Relaxed structures: Pm-3m NdZn(110) on P-3m1 Ge2Sb2Te5(0001)

4 cells of NdZn(110) on 5 of Ge2Sb2Te5(0001), with [001] along [1-100]; the film is strained by +2.7% and +0.6% in the plane and −1.3% along its normal. The learned potential PET-MAD placed the film on the substrate, for up to three pairs of terminations. DFT then relaxed up to 6 Å on each side of the interface, with the rest of the substrate held and the rest of the film rigid, and the same atoms of each slab alone.

The interface (20 Ge, 20 Nd, 20 Sb, 50 Te and 20 Zn atoms), relaxed in r2SCAN+rVV10:
130
Lattice="0 7.3495 0 -10.6082 -3.6748 0 0 0 60.48" pbc="T T F"
Te -8.483 -2.448 7.814
Te -10.605 1.227 7.814
Te -6.362 1.227 7.814
Te -2.118 1.227 7.814
Te -4.24 4.902 7.814
Sb -10.603 -3.671 9.52
Sb -8.481 0.004 9.52
Sb -4.238 0.004 9.52
Sb -6.359 3.679 9.52
Sb -2.116 3.679 9.52
Te -10.606 -1.223 11.535
Te -6.363 -1.223 11.535
Te -8.485 2.452 11.535
Te -4.241 2.452 11.535
Te -2.12 6.127 11.535
Ge -8.486 -2.45 13.195
Ge -6.365 1.225 13.195
Ge -2.122 1.225 13.195
Ge -4.243 4.9 13.195
Ge 0 4.9 13.195
Te -8.486 0 14.914
Te -4.243 0 14.914
Te 0 0 14.914
Te -6.365 3.675 14.914
Te -2.122 3.675 14.914
Ge -6.365 -1.225 16.633
Ge -8.486 2.45 16.633
Ge -4.243 2.45 16.633
Ge 0 2.45 16.633
Ge -2.122 6.125 16.633
Te -8.486 -2.45 18.292
Te -6.365 1.225 18.292
Te -2.122 1.225 18.292
Te -4.243 4.9 18.292
Te 0 4.9 18.292
Sb -8.486 0 20.321
Sb -4.243 0 20.321
Sb 0 0 20.321
Sb -6.365 3.675 20.321
Sb -2.122 3.675 20.321
Te -6.365 -1.225 22.024
Te -8.486 2.45 22.024
Te -4.243 2.45 22.024
Te 0 2.45 22.024
Te -2.122 6.125 22.024
Te -8.486 -2.45 25.134
Te -6.365 1.225 25.134
Te -2.122 1.225 25.134
Te -4.243 4.9 25.134
Te 0 4.9 25.134
Sb -8.486 0 26.837
Sb -4.243 0 26.837
Sb 0 0 26.837
Sb -6.365 3.675 26.837
Sb -2.122 3.675 26.837
Te -6.365 -1.225 28.866
Te -8.486 2.45 28.866
Te -4.243 2.45 28.866
Te 0 2.45 28.866
Te -2.122 6.125 28.866
Ge -8.486 -2.45 30.525
Ge -6.365 1.225 30.525
Ge -2.122 1.225 30.525
Ge -4.243 4.9 30.525
Ge 0 4.9 30.525
Te -8.486 0 32.244
Te -4.243 0 32.244
Te 0 0 32.244
Te -6.365 3.675 32.244
Te -2.122 3.675 32.244
Ge -6.365 -1.225 33.963
Ge -8.486 2.45 33.963
Ge -4.243 2.45 33.963
Ge 0 2.45 33.963
Ge -2.122 6.125 33.963
Te -10.538 1.277 35.485
Te -2.159 1.133 35.561
Te -8.504 -2.456 35.685
Te -6.409 1.271 35.69
Te -4.198 4.959 35.675
Sb -4.143 -0.001 37.363
Sb -6.527 3.644 37.495
Sb -9.366 -0.035 37.695
Sb -1.566 3.28 38.156
Te -8.579 2.583 39.222
Te -1.936 6.305 39.217
Te -6.193 -1.42 39.794
Te -4.645 2.231 39.821
Sb -0.676 1.391 40.025
Nd -2.522 4.035 41.335
Te -10.034 0.262 41.484
Nd -7.094 0.966 41.505
Nd -8.464 -2.673 41.729
Nd -3.196 0.318 41.885
Zn -5.445 -1.75 42.401
Zn -5.181 2.966 42.428
Zn -0.331 6.397 42.595
Zn -0.761 1.833 42.685
Zn -7.74 2.656 44.312
Zn -2.511 2.443 44.407
Zn -2.337 5.826 44.462
Zn -7.67 -1.514 44.586
Nd -10.247 0.417 44.588
Nd -5.274 0.521 44.773
Nd -5.03 4.214 44.885
Nd -10.46 -3.209 45.041
Zn -10.491 -1.342 47.332
Zn -5.187 -1.342 47.332
Nd -7.839 0.495 47.332
Nd -2.535 0.495 47.332
Zn -10.491 2.333 47.332
Zn -5.187 2.333 47.332
Nd -7.839 4.17 47.332
Nd -2.535 4.17 47.332
Nd -10.492 -3.187 49.901
Nd -10.492 0.488 49.901
Nd -5.188 0.488 49.901
Nd -5.188 4.163 49.901
Zn -7.837 -1.341 50.101
Zn -7.837 2.334 50.101
Zn -2.533 2.334 50.101
Zn -2.533 6.009 50.101
Zn -10.494 -1.338 52.465
Zn -5.19 -1.338 52.465
Zn -10.494 2.337 52.465
Zn -5.19 2.337 52.465
Nd -7.839 0.502 52.636
Nd -2.535 0.502 52.636
Nd -7.839 4.177 52.636
Nd -2.535 4.177 52.636

The strained slab of Pm-3m NdZn(110) alone (20 Nd and 20 Zn atoms), relaxed in r2SCAN+rVV10:
40
Lattice="0 7.3495 0 -10.6082 -3.6748 0 0 0 24" pbc="T T F"
Zn -10.548 -1.278 6.971
Zn -5.244 -1.278 6.971
Nd -7.896 0.56 6.983
Nd -2.592 0.56 6.983
Zn -10.548 2.397 6.971
Zn -5.244 2.397 6.971
Nd -7.896 4.235 6.983
Nd -2.592 4.235 6.983
Nd -10.549 -3.116 9.441
Zn -7.897 -1.277 9.406
Nd -10.549 0.559 9.441
Nd -5.245 0.559 9.441
Zn -7.897 2.397 9.406
Zn -2.593 2.397 9.406
Nd -5.245 4.234 9.441
Zn -2.593 6.072 9.406
Zn -10.549 -1.277 11.996
Zn -5.245 -1.277 11.996
Nd -7.897 0.561 11.996
Nd -2.593 0.56 11.996
Zn -10.549 2.398 11.996
Zn -5.245 2.398 11.996
Nd -7.897 4.235 11.996
Nd -2.593 4.235 11.996
Nd -10.55 -3.122 14.566
Nd -10.55 0.553 14.566
Nd -5.246 0.553 14.566
Nd -5.246 4.228 14.566
Zn -7.895 -1.276 14.765
Zn -7.895 2.399 14.765
Zn -2.591 2.399 14.765
Zn -2.591 6.074 14.765
Zn -10.552 -1.273 17.129
Zn -5.248 -1.273 17.129
Zn -10.552 2.402 17.129
Zn -5.248 2.402 17.129
Nd -7.897 0.567 17.301
Nd -2.593 0.567 17.301
Nd -7.897 4.242 17.301
Nd -2.593 4.242 17.301
